Relaxed structures: Pmmn TaNi3(010) on Cmcm ZrTe5(010)

3 cells of TaNi3(010) on 1 of ZrTe5(010), with [100] along [100]; the film is strained by +1.5% and −4.3% in the plane and +1.3% along its normal. The learned potential PET-MAD placed the film on the substrate, for up to three pairs of terminations. DFT then relaxed up to 6 Å on each side of the interface, with the rest of the substrate held and the rest of the film rigid, and the same atoms of each slab alone.

The interface (45 Ni, 15 Ta, 20 Te and 4 Zr atoms), relaxed in r2SCAN+rVV10:
84
Lattice="4.0159 0 0 0 13.6843 0 0 0 40.32" pbc="T T F"
Te 2.003 2.036 7.32
Te 2 4.793 7.311
Te 4.014 10.272 8.716
Zr 4.009 3.423 9.008
Te 2.003 7.713 9.405
Te 2.001 12.814 9.407
Te 4.013 0.89 10.586
Te 4.011 5.956 10.581
Zr 2.009 10.264 10.947
Te 2.003 3.431 11.233
Te 0 8.884 12.636
Te 0 11.642 12.636
Te 0 2.042 14.69
Te 0 4.8 14.69
Te 2.527 10.308 15.947
Zr 1.981 3.428 16.313
Te 0.282 7.663 16.453
Te 0.608 12.677 16.678
Te 2.031 1.125 18.091
Zr 0.485 10.061 18.06
Te 0.877 5.272 18.205
Te 2.415 8.398 19.477
Te 3.598 12.023 20.064
Te 3.657 2.969 20.406
Ni 1.65 6.129 20.428
Ni 1.641 1.4 20.657
Ni 1.567 10.512 20.668
Ni 1.654 3.928 21.746
Ni 1.634 12.764 21.729
Ta 3.661 5.514 21.848
Ni 1.609 8.199 21.86
Ta 3.655 0.559 21.987
Ta 3.633 9.715 21.966
Ni 3.66 3.075 23.038
Ni 1.651 1.635 23.141
Ni 1.653 6.14 23.162
Ni 3.663 7.561 23.246
Ni 1.648 10.681 23.216
Ni 3.66 12.056 23.185
Ni 3.658 0.895 24.414
Ta 1.654 3.881 24.37
Ni 3.661 5.386 24.394
Ta 1.649 8.455 24.433
Ta 1.651 13.042 24.368
Ni 3.657 9.948 24.46
Ni 1.653 1.594 25.673
Ni 3.662 3.026 25.683
Ni 1.653 6.123 25.663
Ni 3.66 7.544 25.749
Ni 1.651 10.726 25.685
Ni 3.659 12.145 25.702
Ta 3.662 0.692 26.97
Ni 1.654 3.721 26.971
Ta 3.662 5.253 26.97
Ni 1.654 8.283 26.971
Ta 3.662 9.815 26.97
Ni 1.654 12.844 26.971
Ni 3.661 3.006 28.226
Ni 3.661 7.568 28.226
Ni 3.661 12.129 28.226
Ni 1.653 1.577 28.254
Ni 1.653 6.138 28.254
Ni 1.653 10.7 28.254
Ni 3.66 0.851 29.509
Ni 3.66 5.413 29.509
Ni 3.66 9.974 29.509
Ta 1.653 3.888 29.553
Ta 1.653 8.45 29.553
Ta 1.653 13.011 29.553
Ni 1.653 1.617 30.705
Ni 1.653 6.178 30.705
Ni 1.653 10.74 30.705
Ni 3.661 2.99 30.848
Ni 3.661 7.552 30.848
Ni 3.661 12.113 30.848
Ta 3.663 0.659 31.982
Ta 3.663 5.22 31.982
Ta 3.663 9.782 31.982
Ni 1.654 3.781 32.149
Ni 1.654 8.343 32.149
Ni 1.654 12.904 32.149
Ni 1.654 1.63 33.064
Ni 1.654 6.191 33.064
Ni 1.654 10.752 33.064

The strained slab of Pmmn TaNi3(010) alone (45 Ni and 15 Ta atoms), relaxed in r2SCAN+rVV10:
60
Lattice="4.0159 0 0 0 13.6843 0 0 0 25.6" pbc="T T F"
Ni 1.638 1.608 6.712
Ni 1.638 6.168 6.71
Ni 1.638 10.73 6.711
Ni 1.638 3.777 7.589
Ni 1.638 8.338 7.589
Ni 1.638 12.9 7.588
Ta 3.646 0.654 7.795
Ta 3.646 5.216 7.795
Ta 3.646 9.777 7.795
Ni 3.646 2.993 8.911
Ni 3.646 7.555 8.912
Ni 3.646 12.116 8.911
Ni 1.638 1.645 9.066
Ni 1.638 6.207 9.066
Ni 1.638 10.768 9.066
Ta 1.638 3.922 10.201
Ta 1.638 8.483 10.202
Ta 1.638 13.044 10.201
Ni 3.646 0.876 10.263
Ni 3.646 5.438 10.263
Ni 3.646 9.999 10.263
Ni 1.638 1.602 11.515
Ni 3.646 3.028 11.531
Ni 1.638 6.163 11.515
Ni 3.646 7.589 11.532
Ni 1.638 10.725 11.515
Ni 3.646 12.15 11.531
Ta 3.646 0.707 12.8
Ni 1.638 3.736 12.801
Ta 3.646 5.268 12.8
Ni 1.638 8.298 12.801
Ta 3.646 9.83 12.8
Ni 1.638 12.859 12.801
Ni 1.637 1.591 14.084
Ni 3.646 3.021 14.056
Ni 1.637 6.153 14.084
Ni 3.646 7.582 14.056
Ni 1.637 10.714 14.084
Ni 3.646 12.144 14.056
Ni 3.645 0.866 15.339
Ni 3.645 5.428 15.339
Ni 3.645 9.989 15.339
Ta 1.637 3.903 15.383
Ta 1.637 8.464 15.383
Ta 1.637 13.026 15.383
Ni 1.638 1.632 16.535
Ni 1.638 6.193 16.535
Ni 1.638 10.755 16.535
Ni 3.646 3.005 16.678
Ni 3.646 7.567 16.678
Ni 3.646 12.128 16.678
Ta 3.647 0.674 17.812
Ta 3.647 5.235 17.812
Ta 3.647 9.797 17.812
Ni 1.638 3.796 17.979
Ni 1.638 8.357 17.979
Ni 1.638 12.919 17.979
Ni 1.639 1.644 18.894
Ni 1.639 6.206 18.894
Ni 1.639 10.767 18.894

The interface (45 Ni, 15 Ta, 20 Te and 4 Zr atoms), relaxed in r2SCAN+rVV10:
84
Lattice="4.0159 0 0 0 13.6843 0 0 0 38.4" pbc="T T F"
Te 2.003 2.036 6.626
Te 2 4.793 6.617
Te 4.014 10.272 8.023
Zr 4.009 3.423 8.315
Te 2.003 7.713 8.711
Te 2.001 12.814 8.714
Te 4.013 0.89 9.892
Te 4.011 5.956 9.887
Zr 2.009 10.264 10.253
Te 2.003 3.431 10.54
Te 0 8.884 11.943
Te 0 11.642 11.943
Te 0 2.042 13.996
Te 0 4.8 13.996
Te 2.009 9.741 15.616
Zr 2.008 3.309 15.669
Te 0.001 12.14 15.702
Te 0 7.446 16.356
Te 2.008 0.547 16.52
Te 2.008 5.399 17.715
Te 0.001 2.658 17.911
Zr 0.002 10.115 17.901
Te 2.011 12.35 19.036
Te 2.01 8.319 19.195
Ni 2.01 5.603 20.241
Ni 2.011 1.033 20.28
Ni 0.003 2.563 20.35
Ni 0.002 7.16 20.397
Ni 0.003 11.721 20.396
Ni 2.011 10.327 20.531
Ni 2.011 3.264 21.496
Ta 0.003 0.338 21.64
Ta 0.003 4.849 21.57
Ni 2.011 7.778 21.65
Ta 0.003 9.392 21.691
Ni 2.011 12.476 21.675
Ni 0.003 2.597 22.841
Ni 2.011 1.158 22.908
Ni 2.011 5.675 22.893
Ni 0.003 7.105 22.921
Ni 0.003 11.712 22.907
Ni 2.011 10.291 23.003
Ta 2.011 3.451 24.119
Ni 0.003 4.962 24.149
Ni 0.003 0.455 24.167
Ta 2.011 8.021 24.181
Ni 0.003 9.546 24.197
Ta 2.011 12.602 24.191
Ni 2.011 1.155 25.435
Ni 0.003 2.587 25.445
Ni 2.011 5.689 25.415
Ni 0.003 7.116 25.468
Ni 2.011 10.266 25.462
Ni 0.003 11.696 25.466
Ta 0.003 0.254 26.728
Ni 2.011 3.284 26.729
Ta 0.003 4.816 26.728
Ni 2.011 7.845 26.729
Ta 0.003 9.377 26.728
Ni 2.011 12.407 26.729
Ni 2.011 1.135 28.02
Ni 0.003 2.562 27.976
Ni 2.011 5.697 28.02
Ni 0.003 7.123 27.976
Ni 2.011 10.258 28.02
Ni 0.003 11.685 27.976
Ni 0.001 0.419 29.283
Ta 2.008 3.445 29.306
Ni 0.001 4.981 29.283
Ta 2.008 8.007 29.306
Ni 0.001 9.542 29.283
Ta 2.008 12.568 29.306
Ni 2.009 1.156 30.554
Ni 0.001 2.557 30.602
Ni 2.009 5.718 30.554
Ni 0.001 7.119 30.602
Ni 2.009 10.279 30.554
Ni 0.001 11.68 30.602
Ta 0.003 0.229 31.689
Ta 0.003 4.79 31.689
Ta 0.003 9.352 31.689
Ni 2.01 3.328 31.798
Ni 2.01 7.89 31.798
Ni 2.01 12.451 31.798

The strained slab of Pmmn TaNi3(010) alone (45 Ni and 15 Ta atoms), relaxed in r2SCAN+rVV10:
60
Lattice="4.0159 0 0 0 13.6843 0 0 0 25.6" pbc="T T F"
Ni 2.011 1.099 7.141
Ni 0.003 2.535 7.116
Ni 2.012 5.66 7.141
Ni 0.003 7.096 7.116
Ni 2.011 10.223 7.142
Ni 0.003 11.658 7.116
Ni 2.012 3.274 8.194
Ni 2.012 7.835 8.193
Ni 2.011 12.398 8.194
Ta 0.004 0.247 8.324
Ta 0.004 4.808 8.325
Ta 0.004 9.369 8.324
Ni 2.012 1.151 9.622
Ni 0.004 2.566 9.569
Ni 2.012 5.712 9.622
Ni 0.004 7.127 9.569
Ni 2.012 10.274 9.622
Ni 0.004 11.688 9.569
Ni 0.004 0.422 10.849
Ta 2.012 3.461 10.817
Ni 0.004 4.983 10.849
Ta 2.012 8.023 10.817
Ni 0.004 9.545 10.849
Ta 2.012 12.584 10.817
Ni 2.012 1.145 12.102
Ni 0.004 2.575 12.117
Ni 2.012 5.707 12.102
Ni 0.004 7.136 12.117
Ni 2.012 10.268 12.102
Ni 0.004 11.697 12.117
Ta 0.004 0.259 13.389
Ni 2.012 3.288 13.39
Ta 0.004 4.82 13.389
Ni 2.012 7.849 13.39
Ta 0.004 9.382 13.389
Ni 2.012 12.411 13.39
Ni 0.004 2.566 14.638
Ni 0.004 7.128 14.638
Ni 0.004 11.689 14.638
Ni 2.012 1.139 14.682
Ni 2.012 5.701 14.682
Ni 2.012 10.262 14.682
Ni 0.003 0.424 15.944
Ni 0.003 4.985 15.944
Ni 0.003 9.547 15.944
Ta 2.009 3.45 15.967
Ta 2.009 8.011 15.967
Ta 2.009 12.572 15.967
Ni 2.01 1.161 17.216
Ni 2.01 5.722 17.216
Ni 2.01 10.283 17.216
Ni 0.003 2.562 17.263
Ni 0.003 7.123 17.263
Ni 0.003 11.684 17.263
Ta 0.004 0.233 18.351
Ta 0.004 4.795 18.351
Ta 0.004 9.356 18.351
Ni 2.011 3.332 18.46
Ni 2.011 7.894 18.46
Ni 2.011 12.455 18.46

The interface (45 Ni, 15 Ta, 20 Te and 4 Zr atoms), relaxed in r2SCAN+rVV10:
84
Lattice="4.0159 0 0 0 13.6843 0 0 0 38.4" pbc="T T F"
Te 2.003 2.036 6.546
Te 2 4.793 6.537
Te 4.014 10.272 7.942
Zr 4.009 3.423 8.235
Te 2.003 7.713 8.631
Te 2.001 12.814 8.633
Te 4.013 0.89 9.812
Te 4.011 5.956 9.807
Zr 2.009 10.264 10.173
Te 2.003 3.431 10.459
Te 0 8.884 11.863
Te 0 11.642 11.863
Te 0 2.042 13.916
Te 0 4.8 13.916
Zr 2.008 3.393 15.543
Te 2.009 10.107 15.52
Te 0.001 12.521 15.865
Te 0 7.736 16.077
Te 2.009 0.95 16.964
Te 2.008 5.637 17.337
Zr 0.001 10.212 17.782
Te 0.001 3.202 17.905
Te 2.009 12.214 18.954
Te 2.009 8.292 19.084
Ni 0.001 2.698 20.325
Ta 2.009 5.572 20.343
Ta 2.009 1.193 20.399
Ni 0.001 11.709 20.448
Ni 0.001 7.141 20.457
Ta 2.009 10.263 20.908
Ni 2.009 3.41 21.641
Ni 0.001 0.35 21.687
Ni 0.001 4.839 21.678
Ni 2.009 12.651 21.747
Ni 2.009 7.866 21.775
Ni 0.001 9.296 22.003
Ta 0.001 2.564 22.934
Ni 2.009 1.056 22.977
Ni 2.009 5.49 22.974
Ta 0.001 11.673 23.031
Ta 0.001 7.007 23.054
Ni 2.009 10.098 23.233
Ni 0.001 0.311 24.254
Ni 2.009 3.379 24.311
Ni 0.001 4.798 24.288
Ni 2.009 7.927 24.35
Ni 2.009 12.562 24.322
Ni 0.001 9.374 24.414
Ta 2.009 1.159 25.581
Ni 0.001 2.676 25.584
Ta 2.009 5.69 25.571
Ni 0.001 7.216 25.618
Ni 0.001 11.847 25.595
Ta 2.009 10.308 25.664
Ni 0.001 0.267 26.898
Ni 2.01 3.4 26.864
Ni 0.001 4.829 26.898
Ni 2.01 7.962 26.864
Ni 0.001 9.39 26.898
Ni 2.01 12.523 26.864
Ni 2.009 0.99 28.144
Ni 2.009 5.552 28.144
Ni 2.009 10.113 28.144
Ta 0.001 2.518 28.176
Ta 0.001 7.079 28.176
Ta 0.001 11.641 28.176
Ni 0.002 0.266 29.367
Ni 2.011 3.395 29.421
Ni 0.002 4.828 29.367
Ni 2.011 7.956 29.421
Ni 0.002 9.389 29.367
Ni 2.011 12.518 29.421
Ta 2.01 1.145 30.674
Ta 2.01 5.706 30.674
Ta 2.01 10.268 30.674
Ni 0.001 2.69 30.764
Ni 0.001 7.251 30.764
Ni 0.001 11.813 30.764
Ni 0 0.317 31.854
Ni 2.008 3.428 31.863
Ni 0 4.878 31.854
Ni 2.008 7.989 31.863
Ni 0 9.44 31.854
Ni 2.008 12.55 31.863

The strained slab of Pmmn TaNi3(010) alone (45 Ni and 15 Ta atoms), relaxed in r2SCAN+rVV10:
60
Lattice="4.0159 0 0 0 13.6843 0 0 0 25.6" pbc="T T F"
Ni 0.002 2.657 7.092
Ni 0.002 7.218 7.092
Ni 0.002 11.78 7.092
Ta 2.01 1.213 7.261
Ta 2.01 5.775 7.261
Ta 2.01 10.336 7.261
Ni 2.01 3.428 8.336
Ni 2.01 7.99 8.336
Ni 2.01 12.551 8.336
Ni 0.002 0.246 8.38
Ni 0.002 4.808 8.38
Ni 0.002 9.369 8.381
Ta 0.003 2.516 9.594
Ta 0.003 7.077 9.594
Ta 0.003 11.639 9.594
Ni 2.01 0.978 9.653
Ni 2.01 5.539 9.653
Ni 2.01 10.101 9.653
Ni 0.003 0.265 10.916
Ni 2.01 3.401 10.938
Ni 0.003 4.826 10.916
Ni 2.01 7.963 10.938
Ni 0.003 9.387 10.916
Ni 2.01 12.524 10.938
Ta 2.01 1.158 12.206
Ni 0.003 2.681 12.194
Ta 2.01 5.72 12.206
Ni 0.003 7.242 12.194
Ta 2.01 10.281 12.206
Ni 0.003 11.804 12.194
Ni 0.003 0.267 13.495
Ni 2.011 3.4 13.462
Ni 0.003 4.829 13.495
Ni 2.011 7.962 13.462
Ni 0.003 9.39 13.495
Ni 2.011 12.523 13.462
Ni 2.01 0.99 14.741
Ni 2.01 5.552 14.741
Ni 2.01 10.113 14.741
Ta 0.003 2.518 14.773
Ta 0.003 7.079 14.773
Ta 0.003 11.641 14.773
Ni 0.003 0.267 15.964
Ni 2.012 3.395 16.018
Ni 0.003 4.828 15.964
Ni 2.012 7.956 16.018
Ni 0.003 9.389 15.964
Ni 2.012 12.518 16.018
Ta 2.011 1.145 17.272
Ta 2.011 5.706 17.272
Ta 2.011 10.268 17.272
Ni 0.002 2.69 17.361
Ni 0.002 7.251 17.361
Ni 0.002 11.813 17.361
Ni 0.002 0.317 18.451
Ni 2.009 3.428 18.46
Ni 0.002 4.878 18.451
Ni 2.009 7.989 18.46
Ni 0.002 9.44 18.451
Ni 2.009 12.55 18.46
